Relaxed surfaces of NpSc2O6 (P321)

Miller indices refer to the conventional cell with roughly a = 8.9 Å, c = 4.9 Å. A slab's termination, or an adsorbate's site, needn't be the most stable one. Unless it was free, the lattice is the bulk crystal's, which may come from another functional.

A (11-21) slab (12 Np, 72 O and 24 Sc atoms, net moment 12 μB), relaxed in r2SCAN with the first 43 atoms held:
108
Lattice="10.2834 0 0 -1.8478 10.116 0 0 0 28.2627" pbc="T T F"
Np 7.344 0.586 11.734
O 2.593 1.9 11.954
O 9.163 5.306 11.984
O 4.946 8.747 12.087
Sc 7.33 4.31 12.174
Sc 2.923 7.985 12.174
O 1.113 6.828 12.435
Sc 0.727 0.872 12.47
O 5.284 3.614 12.544
O 7.265 10.111 12.607
Sc 4.509 1.701 12.713
Sc 0.863 4.742 12.713
Sc 6.705 8.041 13.036
O 6.278 6.015 13.064
O 2.197 9.716 13.103
O 0.116 2.817 13.194
Np 4.392 5.267 13.369
O 6.445 1.08 13.519
O 8.713 7.633 13.581
O 2.605 4.334 13.755
O 3.599 7.039 14.032
O 7.716 3.759 14.23
O 1.377 0.252 14.362
O -0.096 5.136 14.639
O 3.748 1.816 14.688
O 5.991 8.698 14.865
Np 9.54 3.219 15.024
Np 1.44 9.948 15.004
O 4.789 4.533 15.244
O 1.075 7.939 15.274
O 8.99 1.264 15.377
Sc 6.966 0.503 15.464
Sc -0.757 6.943 15.464
O 3.309 9.462 15.725
Sc 2.923 3.505 15.76
O 7.48 6.247 15.834
O 1.026 2.629 15.897
Sc 6.705 4.334 16.003
Sc 3.059 7.375 16.003
Sc 0.466 0.558 16.326
O 6.24 2.233 16.394
O 8.474 8.649 16.354
O 2.311 5.45 16.484
O 1.494 8.412 7.736
O 5.482 4.997 7.837
O 3.766 10.005 8.095
O 7.628 6.613 8.188
Np 7.289 4.727 8.315
O 1.471 3.403 8.429
Np 3.244 8.094 8.4
O 7.008 2.676 8.519
O 2.749 6.072 8.725
O -1.55 9.302 8.663
O 9.183 4.231 8.873
Sc 5.165 1.592 9.047
O 3.1 0.939 9.15
Sc 0.848 5.319 9.119
O 4.999 7.569 9.098
Sc 7.17 8.408 9.255
Sc 0.275 9.168 9.308
Sc 8.923 2.176 9.515
O 4.09 3.347 9.673
Sc 4.538 5.383 9.749
O -0.04 7.04 9.81
O 8.149 0.257 9.865
Np 2.188 2.578 10.035
O 2.433 8.51 10.244
O 6.521 4.949 10.268
O 0.361 1.691 10.456
O 1.428 4.422 10.772
O 5.512 1.126 10.951
O 7.599 7.73 11.102
O 8.007 2.527 11.263
O -0.319 9.298 11.38
O 3.823 6.069 11.537
Np -0.748 7.322 11.738
Np 6.603 7.9 16.663
O 8.66 3.696 16.768
O 2.484 0.142 16.882
O 4.797 6.932 16.978
O 5.746 9.649 17.309
O -0.397 6.412 17.433
O 3.562 2.813 17.593
O 5.962 4.436 17.939
O 2.134 7.823 17.888
O -0.126 1.145 18.14
Np 5.554 2.441 18.347
Np 1.456 5.874 18.318
O 6.979 7.15 18.506
Sc 1.407 9.605 18.637
O 0.927 3.892 18.685
O 5.085 0.36 18.798
Sc 9.154 3.146 18.857
Sc 4.984 6.237 18.931
O 7.363 1.932 19.089
Sc 8.863 6.629 19.187
O 3.21 5.214 19.27
Sc 5.181 9.722 19.296
Sc 2.683 3.109 19.373
O -0.649 8.865 19.374
O 8.546 4.816 19.588
O 4.661 7.933 19.746
O 2.319 1.092 19.752
O 0.582 6.477 19.894
Np 0.352 0.405 20.038
O 4.646 2.916 19.992
O 7.018 9.729 20.262
O -0.239 2.114 20.583

A (10-11) slab (9 Np, 54 O and 18 Sc atoms, net moment 9 μB), relaxed in r2SCAN with the first 32 atoms held:
81
Lattice="9.1196 0 0 4.5598 9.2172 0 0 0 27.5962" pbc="T T F"
O 3.072 1.649 11.722
O 6.098 1.573 11.767
Sc 6.379 3.675 11.762
O 3.072 5.701 11.803
O 6.098 5.776 11.757
O 9.007 5.84 11.978
Sc 7.463 7.359 12.319
Sc 1.371 1.641 12.986
O 5.984 8.672 13.008
Np 4.56 1.427 13.132
O 9.069 8.583 13.095
O 4.72 3.479 13.174
O 12.095 8.434 13.15
O 10.686 3.682 13.276
O 7.665 3.515 13.376
Sc 3.313 4.9 13.798
Np 9.12 4.9 13.798
O 7.665 6.285 14.22
O 10.686 6.118 14.32
O 2.976 1.365 14.446
O 4.72 6.321 14.422
O 9.069 1.217 14.501
Np 4.56 8.373 14.465
O 5.984 1.128 14.589
Sc 10.49 8.159 14.61
Sc 7.463 2.441 15.277
O 9.007 3.96 15.619
O 6.098 4.023 15.839
O 3.072 4.099 15.794
Sc 6.379 6.125 15.834
O 6.098 8.226 15.829
O 12.192 8.151 15.874
O 7.861 8.287 7.801
O 8.616 3.521 7.877
Sc 7.67 5.122 8.626
O 5.998 6.291 8.79
O 1.664 1.227 8.996
O 9.286 6.25 8.988
Np 9.309 8.331 9.017
O 4.597 1.04 9.128
Sc 6.163 8.427 9.145
O 3.05 5.918 9.221
O 7.733 1.049 9.28
Np 9.06 2.42 9.514
Sc 3.255 2.401 9.903
O 10.634 3.663 10.044
O 7.673 3.943 10.198
O 4.72 3.827 10.277
Np 4.569 5.916 10.369
O 4.567 8.022 10.385
O 10.626 8.035 10.413
O 7.654 8.131 10.408
Sc 10.546 5.67 10.599
Sc 7.596 0.091 11.251
O 9.099 1.546 11.422
O 9.074 8.268 16.097
Sc 2.937 0.601 16.508
O 4.504 1.749 17.2
O 7.628 1.669 17.187
Np 4.55 3.891 17.217
Sc 10.493 4.058 17.178
O 4.772 5.993 17.222
O 1.488 1.852 17.267
O 7.657 5.931 17.407
O 10.74 6.099 17.373
Sc 12.421 7.327 17.705
Np 9.158 7.334 17.924
O 7.628 8.728 18.319
O 3.067 3.953 18.411
Sc 6.106 1.381 18.456
O 10.777 8.549 18.457
O 4.598 8.559 18.597
Np 9.187 1.553 18.744
O 5.954 3.529 18.694
O 9.146 3.668 18.703
Sc 7.398 4.978 19.215
O 9.004 6.456 19.583
Sc 6.228 8.174 19.674
O 7.595 1.511 19.846
O 1.319 0.975 20.143
O 6.319 6.307 20.088

A (01-11) slab (9 Np, 54 O and 18 Sc atoms, net moment 9 μB), relaxed in r2SCAN with the first 32 atoms held:
81
Lattice="9.1196 0 0 -4.5598 9.2172 0 0 0 27.4471" pbc="T T F"
O 4.4 2.564 11.654
Sc 1.657 4.909 11.722
O 1.454 2.726 11.78
O 7.553 2.559 11.88
O 1.584 6.989 11.949
O -1.424 6.752 12.092
O 4.611 6.871 12.055
Sc 3.189 8.408 12.389
Np 0 8.179 12.51
O 3.022 0.236 13.02
O 6.047 0.312 12.974
O 0.112 0.401 13.179
Np 0 2.45 13.201
Sc 5.806 2.45 13.201
O 0.112 4.499 13.223
O 6.047 4.588 13.428
O 3.022 4.664 13.383
Np 4.56 5.938 13.892
Sc -1.371 5.709 14.013
O 0.051 7.246 14.348
O 3.136 7.365 14.311
O 7.553 2.34 14.522
O -2.976 7.128 14.454
O 1.454 2.174 14.622
O 4.4 2.336 14.749
Sc -2.903 9.208 14.681
Sc 2.741 3.675 15.237
O 4.4 5.014 15.725
Sc 1.657 7.359 15.794
O 1.454 5.176 15.852
O 6.144 0.222 16.021
O -1.567 5.009 15.952
O 1.307 0.775 7.473
O 1.518 4.706 7.645
O 7.57 0.023 7.866
O -1.237 4.333 8.035
Sc 1.572 2.626 8.092
O 4.308 4.294 8.09
Np -0.106 5.807 8.34
Sc 3.131 5.93 8.527
O 1.349 7.18 8.681
O 4.713 7.081 8.94
Np -4.497 9.197 8.908
O -1.493 6.892 9.054
O 0.077 2.089 9.253
O 6.093 2.118 9.336
Sc 6.022 0.048 9.363
O 3.019 2.141 9.359
Np 4.569 3.459 9.836
Sc -1.327 3.365 10.012
O 0.156 4.816 10.205
O 3.088 4.954 10.246
O 6.141 4.697 10.339
O -3.079 8.951 10.34
O 3.092 9.017 10.424
Sc -2.941 6.762 10.628
O -0.147 9.12 10.662
Sc 2.7 1.194 11.219
O -1.45 9.191 16.12
O 0.136 0.093 16.166
Sc 7.786 1.581 16.482
Np 4.6 1.438 16.593
O 2.984 2.728 17.031
O 6.114 2.743 17.04
O 0.122 2.836 17.224
Np -0.008 4.951 17.321
O 0.104 7.025 17.347
Sc 5.84 4.86 17.361
O 2.954 7.01 17.358
O -3.123 7.052 17.655
Sc -1.451 8.246 17.903
Np 4.478 8.38 18.072
O 4.42 0.579 18.307
O 7.824 0.621 18.322
Sc 1.644 2.376 18.409
O -1.45 4.904 18.543
O 1.65 0.377 18.727
O 4.498 4.637 18.704
O 1.452 4.425 18.859
Sc 3.051 5.754 18.97
O 3.995 7.414 19.716

A (02-21) slab (12 Np, 72 O and 24 Sc atoms, net moment 12 μB), relaxed in r2SCAN with the first 45 atoms held:
108
Lattice="9.1196 0 0 -4.5598 12.3573 0 0 0 27.5541" pbc="T T F"
O 0.112 9.251 11.571
O -3.072 9.403 11.735
O 3.022 9.459 11.667
Np 4.56 10.831 11.728
O 0.051 12.216 11.728
O 3.136 12.316 11.654
Sc -1.371 10.654 11.918
O -2.976 12.139 11.866
Np 0 7.31 12.225
Sc 5.806 7.31 12.225
Sc -1.371 3.965 12.533
O 6.144 2.48 12.584
O 0.051 2.403 12.723
Np 4.56 3.789 12.722
O 6.047 5.216 12.716
O 3.136 2.303 12.797
O 3.022 5.16 12.783
O 0.112 5.368 12.88
Sc 6.216 0.441 13.056
O -1.567 7.641 13.508
O 1.454 7.517 13.658
O 4.4 7.712 13.724
Sc 2.741 9.137 13.744
O 4.4 10.562 13.764
O 1.454 10.757 13.83
O -1.567 10.633 13.979
Sc 1.657 5.476 14.432
O 4.672 0.549 14.608
O 7.581 0.757 14.704
O 7.695 3.613 14.691
O 1.487 0.701 14.772
Np 0 2.128 14.765
O 4.611 3.513 14.765
O 1.584 3.436 14.904
Sc 3.189 1.952 14.955
Sc -3.313 10.964 15.262
Np 0 10.964 15.262
O 6.144 6.135 15.621
Sc -1.371 7.62 15.57
O 3.136 5.958 15.834
O 0.051 6.058 15.76
Np 4.56 7.444 15.76
O 3.022 8.815 15.821
O -3.072 8.871 15.753
O 0.112 9.023 15.917
O -1.367 11.97 7.86
O 7.644 3.323 7.988
O -2.915 8.556 8.409
O 6.017 5.806 8.524
O -0.029 5.524 8.574
Np 4.593 7.193 8.593
Sc -2.727 10.669 8.567
O 3.244 5.805 8.666
O 0.118 8.538 8.709
O 3.281 8.564 8.699
Sc -1.211 7.221 8.92
Np 0.056 3.668 9.064
O 5.939 1.609 9.359
Sc 5.997 3.717 9.375
O 1.465 11.277 9.365
Np 4.349 0.099 9.562
O 4.613 11.265 9.566
Sc 7.61 0.378 9.673
O 0.064 1.752 9.737
O 2.989 1.382 9.937
Sc 1.519 9.097 9.889
O -1.456 10.785 9.96
O 1.485 3.888 10.422
O 7.576 3.977 10.491
O 4.429 4.046 10.663
Sc 2.84 5.582 10.71
O 4.494 6.919 10.687
O 1.465 7.09 10.786
O -1.583 7.028 10.895
Sc 1.634 1.833 11.466
Sc 6.204 4.03 16.125
O -1.575 11.263 16.567
O 1.453 11.204 16.672
Sc 7.332 0.419 16.789
O -0.121 1.919 16.768
O 4.503 11.409 16.767
O 3.093 1.968 16.989
O 6.077 2.065 16.999
O -1.613 4.477 17.612
Sc 1.572 9.172 17.642
O -1.471 7.319 17.666
Np -0.03 5.779 17.834
O 4.498 7.21 17.783
O 1.518 4.336 17.858
O 4.835 4.328 17.891
Sc 3.166 5.556 17.878
Sc 1.504 2.238 18.123
O 1.634 7.023 18.096
Np 4.638 2.245 18.539
Sc -1.174 11.096 18.588
O 0.105 9.707 18.729
O 7.768 0.203 18.785
O 3.299 9.789 18.789
O 1.433 0.229 18.921
Sc 6.122 7.836 18.857
Np 4.575 11.211 18.892
O 4.51 0.334 19.014
O -2.94 9.906 19.087
O 2.959 2.672 19.484
Sc 6.618 4.693 19.484
O -0.493 5.427 19.666
O 5.927 2.898 19.942
O 5.885 6.385 20.023
